Relaxed structures from a DFT study of Sb on Ta's site in Ta2O5 (C2/c)

They can include metastable forms and reference structures, such as a clean host or a free molecule. Learned potentials proposed many of the starting structures, and made any amorphous part.

A periodic cell (O120SbTa47, charge -1, atomic moments summing to 0.9 μB), relaxed in r2SCAN:
168
Lattice="-12.8228 0 -0.0563 -3.7247 7.3006 -10.7666 -3.7247 -7.3006 -10.7666" pbc="T T T"
O -7.859 0.427 -20.213
O -10.6 -0.345 -19.538
O -13.109 0.263 -19.002
O -16.004 -0.263 -18.746
O -12.081 -2.092 -18.181
O -18.497 0.355 -18.118
Ta -10.237 -1.195 -17.608
Ta -16.644 1.24 -17.607
O -8.463 -0.495 -17.495
O -14.864 1.937 -17.502
Ta -6.688 -1.206 -17.401
Ta -13.092 1.227 -17.431
O -17.665 -2.091 -16.881
O -11.25 0.344 -16.859
O -17.668 2.789 -16.879
O -7.356 -2.713 -16.295
O -13.756 -0.278 -16.31
O -7.349 2.164 -16.297
O -10.244 -2.168 -16.038
O -16.644 0.268 -16.032
O -10.241 2.699 -16.024
O -12.75 -2.789 -15.499
O -12.746 2.081 -15.488
O -6.343 -0.356 -15.447
Ta -10.908 -3.669 -14.917
Ta -17.318 -1.236 -14.935
Ta -10.908 1.192 -14.913
Ta -17.324 3.637 -14.937
O -9.133 -4.38 -14.824
O -15.546 -1.952 -14.85
O -9.128 0.489 -14.821
O -15.55 2.926 -14.846
Ta -13.772 3.632 -14.756
Ta -7.358 -3.672 -14.722
Ta -13.769 -1.253 -14.739
Ta -7.355 1.197 -14.728
O -11.927 -0.348 -14.179
O -11.916 4.508 -14.182
O -5.522 -2.782 -14.146
O -5.514 2.087 -14.144
O -14.422 -4.576 -13.676
O -8.031 -2.166 -13.612
O -14.442 0.262 -13.634
O -8.022 2.702 -13.611
O -14.419 5.122 -13.646
O -17.327 -5.129 -13.375
O -17.326 -0.272 -13.364
O -17.33 4.603 -13.368
O -10.906 -2.707 -13.348
O -10.903 2.154 -13.343
O -7.015 -4.519 -12.781
O -13.416 -2.094 -12.809
O -7.015 0.347 -12.777
O -13.416 2.769 -12.811
O -7.013 5.218 -12.778
Ta -11.585 -6.065 -12.231
Ta -5.169 -3.623 -12.198
O -16.23 -2.891 -12.185
Ta -11.604 -1.212 -12.233
Ta -5.171 1.232 -12.2
O -16.217 1.937 -12.161
Ta -11.574 3.66 -12.23
Ta -5.169 6.112 -12.194
O -9.811 -5.353 -12.145
O -9.816 -0.498 -12.145
Ta -14.439 1.234 -12.07
O -9.799 4.372 -12.138
Ta -14.436 6.106 -12.068
Ta -8.035 -6.059 -12.039
Ta -14.481 -3.683 -12.05
Ta -8.043 -1.196 -12.044
Ta -8.024 3.673 -12.042
O -12.595 -4.527 -11.478
O -6.193 -2.083 -11.462
O -12.601 0.346 -11.488
O -6.186 2.779 -11.463
O -12.58 5.196 -11.513
O -15.178 -5.148 -11.077
O -15.113 4.572 -10.98
O -8.701 -2.697 -10.923
O -15.106 -0.269 -10.948
O -8.696 2.163 -10.929
O -8.702 7.033 -10.93
O -11.564 -7.031 -10.665
O -11.575 -2.151 -10.652
O -11.579 2.697 -10.658
O -5.18 -4.587 -10.628
O -5.178 0.272 -10.628
O -5.176 5.13 -10.636
O -14.054 6.881 -10.195
O -7.705 -5.208 -10.107
O -14.101 -2.788 -10.123
O -7.687 -0.346 -10.097
O -14.093 2.087 -10.123
O -7.684 4.52 -10.097
Ta -12.269 6.074 -9.554
Ta -5.833 -6.105 -9.52
Ta -12.252 -3.659 -9.546
Ta -5.847 -1.238 -9.518
Ta -12.254 1.197 -9.544
Ta -5.842 3.632 -9.517
O -10.48 5.361 -9.461
Sb -15.114 -6.08 -9.358
O -10.477 -4.37 -9.449
Ta -8.701 -3.672 -9.355
O -4.069 -1.932 -9.425
Ta -15.111 -1.241 -9.383
O -10.477 0.491 -9.449
Ta -8.702 1.199 -9.36
O -4.065 2.929 -9.419
Ta -15.11 3.641 -9.395
Ta -8.709 6.068 -9.359
O -6.858 -2.779 -8.776
O -13.274 -0.343 -8.805
O -6.859 2.087 -8.78
O -13.265 4.512 -8.809
O -13.224 -5.177 -8.748
O -3.031 -4.505 -8.253
O -9.369 -2.161 -8.241
O -2.958 0.268 -8.213
O -9.37 2.705 -8.249
O -2.941 5.149 -8.223
O -12.248 -2.678 -7.978
O -5.846 -0.268 -7.95
O -12.255 2.161 -7.973
O -5.848 -5.133 -7.939
O -5.84 4.599 -7.95
O -8.36 -4.523 -7.409
O -14.762 -2.076 -7.432
O -8.353 0.348 -7.414
O -14.766 2.781 -7.44
Ta -12.919 -1.197 -6.856
Ta -12.926 3.67 -6.862
Ta -6.507 -3.642 -6.832
O -11.144 -0.485 -6.759
Ta -6.513 1.234 -6.832
O -11.15 4.375 -6.769
O -4.743 -2.915 -6.712
Ta -9.368 -1.199 -6.67
O -4.737 1.941 -6.741
Ta -9.374 3.669 -6.676
Ta -2.963 -3.628 -6.648
Ta -2.959 1.237 -6.647
O -7.531 -2.088 -6.095
O -13.942 0.352 -6.119
O -7.529 2.779 -6.1
O -10.041 -2.706 -5.562
O -10.035 2.156 -5.575
O -3.629 -0.265 -5.529
O -12.925 -2.159 -5.284
O -6.514 0.266 -5.266
O -12.928 2.702 -5.292
O -2.615 -2.77 -4.687
O -9.023 -0.345 -4.729
O -2.615 2.086 -4.698
Ta -13.597 1.2 -4.173
O -5.409 -1.939 -4.051
Ta -7.19 -1.241 -4.147
O -11.82 0.496 -4.083
Ta -3.636 -1.23 -3.959
Ta -10.045 1.21 -3.99
O -1.791 -0.342 -3.377
O -8.196 2.086 -3.417
O -4.304 0.273 -2.845
O -7.186 -0.27 -2.582
O -9.694 0.346 -2.061
O -12.487 -0.499 -1.411
O -2.473 0.35 -0.703

A periodic cell (O50SbTa19, charge +2), relaxed in HSE06:
70
Lattice="6.4114 -7.3006 0.0282 -7.7548 -2.4335 5.341 -5.068 -7.3006 -5.3974" pbc="T T T"
Ta -0.814 -13.395 -4.142
Ta -3.618 -10.969 -3.96
O -5.469 -6.835 -4.042
Sb -3.67 -6.306 -3.991
O -1.809 -14.942 -3.353
O -1.773 -10.055 -3.371
O 2.81 -11.833 -2.928
O -4.294 -9.491 -2.839
O -0.867 -7.409 -2.69
O -0.768 -12.449 -2.568
O -7.194 -9.994 -2.574
O -3.359 -6.961 -2.115
O -3.236 -11.85 -1.994
O 3.125 -9.382 -1.98
Ta -1.455 -10.913 -1.544
O 0.422 -10.361 -1.474
Ta -7.861 -8.487 -1.481
O -6.087 -7.83 -1.362
Ta -1.445 -6.089 -1.367
O -6.096 -12.689 -1.349
Ta -4.333 -8.563 -1.26
O 0.308 -5.391 -1.337
Ta -4.349 -13.412 -1.172
Ta 2.102 -6.069 -1.246
Ta 2.183 -10.854 -1.045
O -8.874 -11.824 -0.715
O -2.438 -9.388 -0.719
O 3.937 -6.972 -0.669
O -2.449 -14.256 -0.603
O -2.437 -4.541 -0.615
O -4.986 -14.917 -0.161
O -4.926 -5.185 -0.223
O -4.968 -10.022 -0.145
O 1.442 -7.564 -0.115
O 1.466 -2.734 -0.132
O -7.878 -14.341 0.096
O -7.867 -9.475 0.073
O -1.45 -7.071 0.13
O -1.477 -2.196 0.148
O -1.357 -11.758 0.158
O -3.928 -12.461 0.637
O -10.385 -10.135 0.579
O -3.948 -7.66 0.632
O -3.987 -2.778 0.642
O 2.456 -5.218 0.689
Ta -8.436 -5.87 1.108
Ta -8.487 -10.95 1.165
O -6.749 -11.665 1.344
O -0.346 -9.225 1.348
Ta -2.133 -8.583 1.262
O -6.762 -6.776 1.291
Ta -2.053 -3.7 1.302
Ta -4.964 -6.127 1.373
O -0.313 -4.397 1.382
Ta -4.981 -10.948 1.45
Ta 1.383 -8.437 1.501
O -3.143 -10.085 2.008
O -3.143 -5.209 1.993
O -9.941 -7.398 2.146
O -5.656 -9.463 2.53
O -5.641 -4.622 2.47
O 0.76 -7.003 2.584
O -2.138 -7.57 2.789
O -8.546 -5.118 2.779
O -4.643 -6.971 3.324
O -4.637 -2.109 3.329
Ta -2.798 -6.097 3.921
Ta -2.78 -10.953 3.97
O -1.001 -10.277 4.043
Ta -5.64 -3.68 4.029

A periodic cell (O50SbTa19), relaxed in HSE06:
70
Lattice="6.4114 -7.3006 0.0282 -7.7548 -2.4335 5.341 -5.068 -7.3006 -5.3974" pbc="T T T"
Ta -0.716 -13.415 -4.125
Ta -3.624 -10.993 -3.954
O -5.374 -6.783 -4.048
Sb -3.567 -6.076 -3.889
O -1.769 -14.943 -3.38
O -1.794 -10.067 -3.37
O 2.109 -11.873 -2.821
O -4.289 -9.487 -2.821
O -0.778 -12.429 -2.575
O -7.192 -9.999 -2.601
O -0.8 -7.541 -2.574
O -3.304 -6.933 -2.063
O -3.286 -11.846 -2.015
O 3.126 -9.393 -1.995
Ta -1.464 -10.955 -1.461
Ta -7.857 -8.51 -1.471
O -6.086 -12.679 -1.377
O -6.076 -7.834 -1.365
Ta -1.404 -6.052 -1.416
O 0.323 -10.268 -1.346
Ta -4.305 -8.526 -1.274
O 0.357 -5.376 -1.336
Ta -4.328 -13.429 -1.237
Ta 2.1 -10.932 -1.243
Ta 2.142 -6.071 -1.236
O -2.441 -14.266 -0.685
O -8.873 -11.82 -0.708
O -2.459 -9.389 -0.698
O 3.969 -6.961 -0.662
O -2.455 -4.53 -0.701
O -4.976 -14.88 -0.181
O -4.959 -9.999 -0.142
O 1.464 -7.566 -0.124
O -4.955 -5.13 -0.148
O 1.464 -2.699 -0.101
O -7.867 -14.335 0.086
O -1.461 -11.893 0.125
O -7.87 -9.473 0.088
O -1.464 -7.039 0.107
O -1.457 -2.172 0.116
O -10.386 -10.065 0.633
O -3.955 -2.773 0.647
O -3.96 -12.509 0.669
O -3.954 -7.633 0.651
O 2.469 -5.211 0.69
Ta -8.535 -10.957 1.22
Ta -2.119 -8.542 1.248
Ta -8.512 -6.078 1.194
Ta -2.12 -3.665 1.245
O -6.757 -11.635 1.323
O -0.335 -9.199 1.338
O -6.746 -6.777 1.311
O -0.343 -4.349 1.328
Ta -4.976 -10.969 1.415
Ta 1.446 -8.515 1.442
Ta -4.965 -6.094 1.409
O -3.129 -10.075 1.989
O -9.544 -7.643 1.964
O -3.136 -5.2 1.992
O -5.618 -9.474 2.548
O 0.793 -7.036 2.558
O -5.633 -4.615 2.551
O -2.132 -7.551 2.786
O -8.543 -5.139 2.769
O -4.621 -6.964 3.343
O -4.621 -2.105 3.337
Ta -2.788 -10.951 3.929
Ta -2.787 -6.064 3.932
O -1.014 -10.263 4.012
Ta -5.652 -3.635 4.1

A periodic cell (O50SbTa19, charge -1, net moment 1 μB), relaxed in HSE06:
70
Lattice="6.4114 -7.3006 0.0282 -7.7548 -2.4335 5.341 -5.068 -7.3006 -5.3974" pbc="T T T"
Ta -0.755 -13.406 -4.129
O -5.48 -6.855 -4.071
Ta -3.627 -10.974 -3.953
Sb -3.631 -6.076 -3.933
O -1.794 -14.94 -3.368
O -1.781 -10.076 -3.382
O 2.056 -11.807 -2.835
O -4.272 -9.463 -2.828
O -0.777 -12.431 -2.561
O -7.187 -9.987 -2.603
O -0.805 -7.551 -2.583
O -3.278 -11.825 -2.024
O 3.135 -9.386 -1.985
O -3.286 -6.956 -1.926
Ta -1.457 -10.961 -1.452
Ta -7.85 -8.502 -1.469
O -6.084 -12.647 -1.396
O -6.074 -7.828 -1.353
Ta -1.439 -6.065 -1.424
O 0.32 -10.25 -1.324
Ta -4.292 -8.513 -1.261
O 0.345 -5.393 -1.324
Ta -4.336 -13.42 -1.249
Ta 2.096 -10.929 -1.245
Ta 2.122 -6.07 -1.241
O -2.449 -14.265 -0.676
O -8.846 -11.848 -0.745
O -2.454 -9.398 -0.684
O 3.952 -6.956 -0.671
O -2.457 -4.524 -0.689
O -5.027 -14.867 -0.272
O -4.949 -10.008 -0.135
O 1.466 -7.579 -0.132
O -4.945 -5.134 -0.149
O 1.457 -2.722 -0.126
O -7.864 -14.334 0.092
O -1.447 -11.89 0.128
O -7.849 -9.473 0.08
O -1.439 -7.038 0.136
O -1.457 -2.175 0.111
O -10.315 -10.152 0.563
O -3.956 -12.517 0.667
O -3.952 -7.652 0.683
O 2.44 -5.207 0.68
O -3.952 -2.765 0.669
Ta -8.544 -10.962 1.206
Ta -2.109 -8.538 1.242
Ta -8.519 -6.086 1.215
Ta -2.123 -3.662 1.244
O -6.749 -11.641 1.305
O -6.741 -6.776 1.309
O -0.342 -4.335 1.336
Ta -4.978 -10.973 1.422
O -0.33 -9.212 1.353
Ta 1.443 -8.511 1.448
Ta -4.967 -6.096 1.414
O -3.131 -10.071 1.999
O -9.483 -7.598 2.021
O -3.117 -5.21 1.985
O -5.635 -9.477 2.541
O 0.797 -7.008 2.532
O -5.609 -4.624 2.541
O -2.119 -7.566 2.795
O -8.525 -5.102 2.766
O -4.617 -6.973 3.341
O -4.619 -2.1 3.335
Ta -2.779 -10.936 3.932
Ta -2.769 -6.075 3.928
O -0.999 -10.261 4.021
Ta -5.635 -3.638 4.109

A periodic cell (O50SbTa19, charge -2), relaxed in HSE06:
70
Lattice="6.4114 -7.3006 0.0282 -7.7548 -2.4335 5.341 -5.068 -7.3006 -5.3974" pbc="T T T"
O 0.787 -14.2 -4.127
Ta -0.841 -13.378 -4.13
Sb -3.76 -6.063 -4
Ta -3.636 -10.94 -3.945
O -1.766 -10.084 -3.392
O -1.827 -14.929 -3.348
O 1.998 -11.733 -2.838
O -4.25 -9.414 -2.836
O -7.19 -9.966 -2.602
O -0.827 -7.555 -2.586
O -0.772 -12.429 -2.541
O -3.276 -11.791 -2.033
O 3.145 -9.374 -1.973
O -3.257 -6.982 -1.711
Ta -7.855 -8.489 -1.455
O -6.082 -12.603 -1.418
Ta -1.451 -10.954 -1.441
O -6.072 -7.814 -1.351
Ta -1.484 -6.079 -1.413
Ta -4.341 -13.394 -1.255
O 0.317 -10.218 -1.292
Ta 2.097 -6.057 -1.256
O 0.332 -5.409 -1.29
Ta 2.095 -10.913 -1.238
Ta -4.291 -8.51 -1.227
O -8.812 -11.868 -0.793
O -2.467 -14.264 -0.658
O -2.445 -9.401 -0.66
O 3.92 -6.941 -0.683
O -2.465 -4.507 -0.673
O -5.109 -14.816 -0.344
O -4.938 -5.136 -0.157
O -4.938 -10.017 -0.12
O 1.467 -7.584 -0.13
O 1.452 -2.74 -0.15
O -7.887 -14.313 0.108
O -1.437 -11.884 0.122
O -7.818 -9.465 0.084
O -1.464 -2.167 0.107
O -1.399 -7.029 0.192
O -10.219 -10.263 0.48
O -3.953 -12.522 0.675
O -3.958 -7.677 0.735
O 2.395 -5.196 0.675
O -3.953 -2.753 0.699
Ta -8.547 -10.965 1.2
Ta -2.098 -8.528 1.243
Ta -2.136 -3.651 1.25
O -6.729 -11.653 1.289
O -6.732 -6.768 1.311
Ta -8.522 -6.081 1.252
Ta -4.974 -10.977 1.442
O -0.327 -9.232 1.383
Ta -4.961 -6.097 1.412
O -0.345 -4.305 1.351
Ta 1.436 -8.502 1.456
O -3.13 -10.061 2.017
O -3.099 -5.218 1.975
O -9.381 -7.53 2.122
O -5.661 -9.479 2.534
O 0.794 -6.98 2.522
O -5.584 -4.625 2.515
O -2.111 -7.584 2.818
O -8.498 -5.039 2.767
O -4.624 -6.97 3.344
O -4.619 -2.087 3.344
Ta -2.769 -10.895 3.947
Ta -2.749 -6.083 3.925
O -0.978 -10.244 4.048
Ta -5.616 -3.648 4.104

A periodic cell (O50SbTa19, charge +1, net moment 1 μB), relaxed in HSE06:
70
Lattice="6.4114 -7.3006 0.0282 -7.7548 -2.4335 5.341 -5.068 -7.3006 -5.3974" pbc="T T T"
Ta -0.728 -13.406 -4.117
Ta -3.612 -10.944 -3.999
O -5.374 -6.774 -4.042
Sb -3.565 -6.139 -3.782
O -1.77 -14.931 -3.371
O -1.788 -10.055 -3.371
O 2.111 -11.875 -2.833
O -4.283 -9.466 -2.83
O -0.791 -12.41 -2.572
O -7.196 -10.005 -2.587
O -0.8 -7.537 -2.569
O -3.288 -11.796 -2.044
O 3.134 -9.4 -1.994
O -3.302 -6.951 -2
Ta -1.408 -10.907 -1.459
Ta -7.85 -8.527 -1.489
O -6.085 -7.828 -1.36
Ta -1.375 -6.06 -1.395
Ta -4.242 -13.283 -1.327
O -6.063 -12.739 -1.329
O 0.356 -10.244 -1.326
O 0.37 -5.361 -1.327
Ta 2.134 -10.945 -1.234
Ta -4.319 -8.561 -1.245
Ta 2.153 -6.069 -1.236
O -2.569 -14.314 -0.673
O -8.875 -11.812 -0.709
O -2.456 -9.392 -0.693
O 3.971 -6.956 -0.655
O -2.444 -4.529 -0.693
O -4.979 -14.976 -0.223
O -4.947 -5.136 -0.155
O -4.968 -10.032 -0.146
O 1.465 -7.551 -0.12
O 1.453 -2.678 -0.142
O -7.85 -14.338 0.089
O -1.493 -11.926 0.081
O -7.873 -9.463 0.087
O -1.452 -7.039 0.129
O -1.453 -2.169 0.121
O -10.396 -10.044 0.632
O -3.95 -2.768 0.648
O -3.987 -12.538 0.658
O -3.958 -7.647 0.662
O 2.474 -5.186 0.69
Ta -8.525 -10.945 1.213
Ta -8.534 -6.08 1.202
Ta -2.112 -3.672 1.243
O -6.761 -11.638 1.334
O -0.334 -9.203 1.336
Ta -2.123 -8.543 1.261
O -6.759 -6.772 1.292
O -0.329 -4.335 1.344
Ta -4.977 -10.98 1.436
Ta 1.442 -8.52 1.433
Ta -4.972 -6.102 1.404
O -3.133 -10.085 1.988
O -9.561 -7.657 1.976
O -3.126 -5.201 1.992
O -5.618 -9.475 2.548
O -5.631 -4.608 2.529
O 0.795 -7.02 2.561
O -2.135 -7.557 2.8
O -8.547 -5.141 2.765
O -4.617 -6.954 3.344
O -4.628 -2.094 3.325
Ta -2.786 -10.943 3.936
Ta -2.797 -6.067 3.934
O -1.015 -10.255 3.997
Ta -5.65 -3.617 4.067

A periodic cell (O50SbTa19, charge +2), relaxed in DD-RSH-CAM:
70
Lattice="6.4114 -7.3006 0.0282 -7.7548 -2.4335 5.341 -5.068 -7.3006 -5.3974" pbc="T T T"
Ta -0.815 -13.392 -4.148
Ta -3.613 -10.966 -3.95
O -5.463 -6.796 -4.04
Sb -3.666 -6.302 -3.983
O -1.771 -10.045 -3.361
O -1.811 -14.931 -3.346
O 2.82 -11.85 -2.919
O -4.28 -9.501 -2.821
O -0.882 -7.399 -2.708
O -0.785 -12.438 -2.589
O -7.21 -9.985 -2.596
O -3.365 -6.968 -2.13
O -3.233 -11.854 -1.997
O 3.126 -9.392 -1.989
Ta -1.454 -10.916 -1.549
O 0.426 -10.393 -1.471
Ta -7.864 -8.492 -1.49
O -6.089 -7.864 -1.364
Ta -1.45 -6.092 -1.376
O -6.095 -12.726 -1.346
Ta -4.332 -8.567 -1.254
O 0.308 -5.425 -1.336
Ta -4.345 -13.418 -1.164
Ta 2.105 -6.074 -1.237
Ta 2.188 -10.862 -1.044
O -8.874 -11.832 -0.707
O -2.442 -9.398 -0.713
O 3.937 -6.981 -0.661
O -2.447 -14.261 -0.598
O -2.437 -4.548 -0.612
O -4.91 -5.174 -0.201
O -4.968 -14.915 -0.137
O -4.955 -10.011 -0.126
O 1.455 -7.553 -0.093
O 1.482 -2.724 -0.109
O -7.893 -14.352 0.076
O -1.372 -11.764 0.142
O -7.886 -9.483 0.054
O -1.469 -7.08 0.107
O -1.49 -2.204 0.127
O -3.93 -12.459 0.633
O -10.391 -10.119 0.576
O -3.95 -7.652 0.624
O -3.988 -2.771 0.627
O 2.458 -5.211 0.684
Ta -8.437 -5.866 1.099
Ta -8.492 -10.943 1.158
O -6.751 -11.626 1.345
O -0.351 -9.19 1.35
Ta -2.139 -8.577 1.253
O -6.755 -6.739 1.287
Ta -2.056 -3.695 1.292
Ta -4.956 -6.119 1.383
O -0.312 -4.365 1.382
Ta -4.977 -10.943 1.456
Ta 1.386 -8.436 1.508
O -3.143 -10.077 2.013
O -3.139 -5.2 2
O -9.946 -7.404 2.154
O -5.624 -4.63 2.493
O -5.639 -9.473 2.55
O 0.775 -7.014 2.605
O -2.155 -7.561 2.769
O -8.559 -5.109 2.759
O -4.643 -6.98 3.319
O -4.638 -2.117 3.323
Ta -2.801 -6.101 3.915
Ta -2.783 -10.957 3.961
O -1.001 -10.311 4.043
Ta -5.636 -3.685 4.04

A periodic cell (O50SbTa19), relaxed in DD-RSH-CAM:
70
Lattice="6.4114 -7.3006 0.0282 -7.7548 -2.4335 5.341 -5.068 -7.3006 -5.3974" pbc="T T T"
Ta -0.718 -13.409 -4.132
O -5.371 -6.749 -4.047
Ta -3.618 -10.987 -3.947
Sb -3.563 -6.071 -3.881
O -1.767 -14.934 -3.373
O -1.791 -10.059 -3.363
O 2.126 -11.884 -2.803
O -4.274 -9.496 -2.802
O -0.792 -12.42 -2.594
O -7.207 -9.99 -2.62
O -0.815 -7.533 -2.593
O -3.308 -6.941 -2.076
O -3.286 -11.854 -2.022
O 3.124 -9.402 -2.002
Ta -1.468 -10.96 -1.467
Ta -7.863 -8.515 -1.478
O -6.087 -12.715 -1.376
O -6.077 -7.868 -1.366
Ta -1.411 -6.059 -1.427
O 0.324 -10.302 -1.346
Ta -4.299 -8.53 -1.267
O 0.356 -5.411 -1.335
Ta -4.322 -13.434 -1.227
Ta 2.107 -10.939 -1.237
Ta 2.148 -6.077 -1.227
O -2.44 -14.275 -0.678
O -8.871 -11.829 -0.702
O -2.459 -9.398 -0.691
O 3.971 -6.969 -0.655
O -2.452 -4.539 -0.695
O -4.961 -14.871 -0.157
O -4.945 -9.989 -0.124
O 1.479 -7.557 -0.104
O -4.939 -5.121 -0.128
O 1.478 -2.688 -0.081
O -7.881 -14.344 0.067
O -1.475 -11.903 0.107
O -7.886 -9.482 0.069
O -1.479 -7.048 0.086
O -1.472 -2.181 0.096
O -10.388 -10.05 0.63
O -3.957 -7.624 0.643
O -3.957 -2.765 0.64
O -3.962 -12.499 0.663
O 2.467 -5.202 0.684
Ta -8.541 -10.952 1.212
Ta -2.125 -8.535 1.238
Ta -8.519 -6.074 1.187
Ta -2.125 -3.659 1.236
O -6.757 -11.601 1.323
O -0.336 -9.165 1.338
O -6.746 -6.743 1.312
O -0.342 -4.315 1.328
Ta -4.97 -10.963 1.422
Ta -4.959 -6.088 1.418
Ta 1.452 -8.51 1.45
O -3.126 -10.065 1.995
O -9.548 -7.638 1.967
O -3.133 -5.191 1.999
O -5.603 -9.483 2.567
O 0.808 -7.046 2.579
O -5.617 -4.623 2.571
O -2.147 -7.542 2.767
O -8.559 -5.131 2.75
O -4.624 -6.973 3.336
O -4.624 -2.113 3.332
Ta -2.794 -10.956 3.92
Ta -2.794 -6.07 3.924
O -1.015 -10.298 4.012
Ta -5.646 -3.64 4.11

A periodic cell (O50SbTa19, charge -1, net moment 1 μB), relaxed in DD-RSH-CAM:
70
Lattice="6.4114 -7.3006 0.0282 -7.7548 -2.4335 5.341 -5.068 -7.3006 -5.3974" pbc="T T T"
Ta -0.773 -13.397 -4.137
O -5.488 -6.805 -4.08
Ta -3.627 -10.968 -3.944
Sb -3.637 -6.07 -3.927
O -1.795 -14.933 -3.361
O -1.78 -10.067 -3.378
O 2.082 -11.834 -2.811
O -4.257 -9.468 -2.808
O -0.792 -12.417 -2.582
O -7.203 -9.978 -2.625
O -0.826 -7.541 -2.609
O -3.274 -11.827 -2.034
O 3.134 -9.398 -1.994
O -3.287 -6.969 -1.91
Ta -1.464 -10.963 -1.459
Ta -7.852 -8.507 -1.476
O -6.084 -12.685 -1.395
O -6.074 -7.858 -1.358
Ta -1.446 -6.075 -1.433
O 0.322 -10.283 -1.326
O 0.341 -5.43 -1.325
Ta -4.327 -13.418 -1.238
Ta 2.1 -10.933 -1.236
Ta -4.289 -8.517 -1.249
Ta 2.122 -6.074 -1.234
O -2.446 -14.275 -0.668
O -8.84 -11.861 -0.744
O -2.453 -9.404 -0.677
O 3.949 -6.964 -0.664
O -2.455 -4.533 -0.686
O -5.005 -14.846 -0.231
O -4.932 -9.997 -0.112
O 1.479 -7.569 -0.108
O -4.93 -5.125 -0.132
O 1.472 -2.713 -0.108
O -7.886 -14.343 0.071
O -1.463 -11.901 0.103
O -7.858 -9.485 0.058
O -1.45 -7.046 0.119
O -1.473 -2.181 0.089
O -10.295 -10.156 0.538
O -3.955 -12.508 0.662
O -3.954 -7.644 0.681
O 2.428 -5.196 0.672
O -3.952 -2.759 0.663
Ta -8.546 -10.962 1.193
Ta -2.114 -8.533 1.234
Ta -8.521 -6.082 1.211
Ta -2.129 -3.657 1.235
O -6.743 -11.614 1.304
O -6.739 -6.743 1.309
O -0.344 -4.302 1.338
Ta -4.973 -10.966 1.43
O -0.332 -9.182 1.353
Ta -4.962 -6.09 1.421
Ta 1.447 -8.511 1.456
O -3.128 -10.06 2.006
O -9.479 -7.581 2.028
O -3.115 -5.202 1.988
O -5.621 -9.489 2.564
O 0.81 -7.026 2.563
O -5.59 -4.635 2.556
O -8.538 -5.087 2.746
O -2.132 -7.558 2.778
O -4.621 -6.983 3.334
O -4.62 -2.107 3.33
Ta -2.784 -10.936 3.922
Ta -2.776 -6.081 3.918
O -0.999 -10.293 4.025
Ta -5.631 -3.646 4.112

A periodic cell (O50SbTa19, charge -2), relaxed in DD-RSH-CAM:
70
Lattice="6.4114 -7.3006 0.0282 -7.7548 -2.4335 5.341 -5.068 -7.3006 -5.3974" pbc="T T T"
O 0.786 -14.143 -4.133
Ta -0.862 -13.367 -4.138
Sb -3.79 -6.039 -3.995
Ta -3.637 -10.929 -3.939
O -1.767 -10.074 -3.389
O -1.826 -14.919 -3.342
O 2.013 -11.76 -2.824
O -4.238 -9.42 -2.82
O -0.789 -12.414 -2.564
O -7.207 -9.957 -2.623
O -0.855 -7.544 -2.615
O -3.276 -11.796 -2.042
O 3.147 -9.39 -1.981
O -3.259 -6.997 -1.687
Ta -7.857 -8.495 -1.46
O -6.078 -12.634 -1.42
Ta -1.455 -10.954 -1.448
O -6.073 -7.844 -1.352
Ta -1.495 -6.09 -1.423
O 0.323 -10.25 -1.299
O 0.33 -5.454 -1.288
Ta -4.335 -13.391 -1.245
Ta 2.099 -10.923 -1.231
Ta -4.289 -8.516 -1.216
Ta 2.098 -6.063 -1.25
O -8.804 -11.883 -0.795
O -2.444 -9.409 -0.654
O 3.917 -6.949 -0.676
O -2.467 -4.517 -0.667
O -2.471 -14.278 -0.648
O -5.113 -14.791 -0.303
O -4.922 -10.01 -0.099
O 1.482 -7.575 -0.104
O -4.925 -5.128 -0.144
O 1.462 -2.735 -0.138
O -7.906 -14.32 0.088
O -1.448 -11.892 0.095
O -7.819 -9.478 0.063
O -1.478 -2.172 0.089
O -1.404 -7.036 0.18
O -10.197 -10.275 0.452
O -3.949 -12.513 0.668
O -3.958 -7.673 0.734
O 2.392 -5.186 0.67
O -3.955 -2.749 0.684
Ta -8.549 -10.966 1.187
Ta -2.099 -8.521 1.236
Ta -2.14 -3.645 1.24
O -6.722 -11.632 1.289
O -6.728 -6.737 1.308
Ta -8.521 -6.075 1.251
O -0.327 -9.204 1.382
Ta -4.955 -6.092 1.419
O -0.346 -4.272 1.353
Ta -4.972 -10.976 1.452
Ta 1.44 -8.502 1.465
O -3.13 -10.048 2.028
O -3.093 -5.212 1.977
O -9.364 -7.501 2.143
O -5.565 -4.636 2.527
O -5.653 -9.494 2.555
O 0.807 -6.996 2.554
O -8.501 -5.015 2.746
O -2.117 -7.579 2.804
O -4.626 -6.984 3.334
O -4.621 -2.095 3.334
Ta -2.77 -10.896 3.939
Ta -2.751 -6.089 3.916
O -0.976 -10.267 4.059
Ta -5.613 -3.657 4.106
